Relaxed crystal structures

TiCo2Be (Fm-3m), relaxed in PBE:
{"group": "Fm-3m", "cell": {"a": 5.586}, "sites": [["Ti", "4a", 0, 0, 0], ["Be", "4b", 0.5, 0.5, 0.5], ["Co", "8c", 0.25, 0.25, 0.25]]}

LiCo2P (Fm-3m), relaxed in PBE:
{"group": "Fm-3m", "cell": {"a": 5.371}, "sites": [["Li", "4a", 0, 0, 0], ["P", "4b", 0.5, 0.5, 0.5], ["Co", "8c", 0.25, 0.25, 0.25]]}

LiVCo2 (Fm-3m), relaxed in PBE:
{"group": "Fm-3m", "cell": {"a": 5.592}, "sites": [["Li", "4a", 0, 0, 0], ["V", "4b", 0.5, 0.5, 0.5], ["Co", "8c", 0.25, 0.25, 0.25]]}

ScVCo4Be2 (R-3m), relaxed in PBE:
{"group": "R-3m", "cell": {"a": 3.959, "c": 19.596}, "sites": [["Sc", "3a", 0, 0, 0], ["V", "3b", 0, 0, 0.5], ["Be", "6c", 0, 0, 0.2469], ["Co", "6c", 0, 0, 0.1294], ["Co", "6c", 0, 0, 0.3814]]}

Co4AlSi2P (P1), relaxed in PBE:
{"group": "P1", "cell": {"a": 4.476, "b": 4.448, "c": 4.46, "alpha": 88.21, "beta": 88.29, "gamma": 90.25}, "sites": [["Co", "1a", 0.144, 0.144, 0.144], ["Co", "1a", 0.3675, 0.8592, 0.6101], ["Co", "1a", 0.8497, 0.6178, 0.3397], ["Co", "1a", 0.6348, 0.3424, 0.8517], ["Al", "1a", 0.8528, 0.8363, 0.8258], ["P", "1a", 0.6682, 0.1469, 0.3218], ["Si", "1a", 0.1594, 0.3447, 0.652], ["Si", "1a", 0.3374, 0.6564, 0.1326]]}

MgTi2Co4Be (P4/mmm), relaxed in PBE:
{"group": "P4/mmm", "cell": {"a": 4.067, "c": 5.788}, "sites": [["Be", "1a", 0, 0, 0], ["Ti", "1c", 0.5, 0.5, 0], ["Ti", "1b", 0, 0, 0.5], ["Mg", "1d", 0.5, 0.5, 0.5], ["Co", "4i", 0, 0.5, 0.2358]]}

Sc2Co4BeSi (R-3m), relaxed in PBE:
{"group": "R-3m", "cell": {"a": 4.101, "c": 20.117}, "sites": [["Be", "3a", 0, 0, 0], ["Si", "3b", 0, 0, 0.5], ["Sc", "6c", 0, 0, 0.2524], ["Co", "6c", 0, 0, 0.1262], ["Co", "6c", 0, 0, 0.3759]]}

Co4AlSi3 (R3), relaxed in PBE:
{"group": "R3", "cell": {"a": 6.287, "c": 7.835}, "sites": [["Co", "3a", 0, 0, 0.146], ["Co", "9b", 0.7398, 0.9831, 0.6132], ["Al", "3a", 0, 0, 0.8419], ["Si", "9b", 0.2755, 0.0433, 0.3837]]}
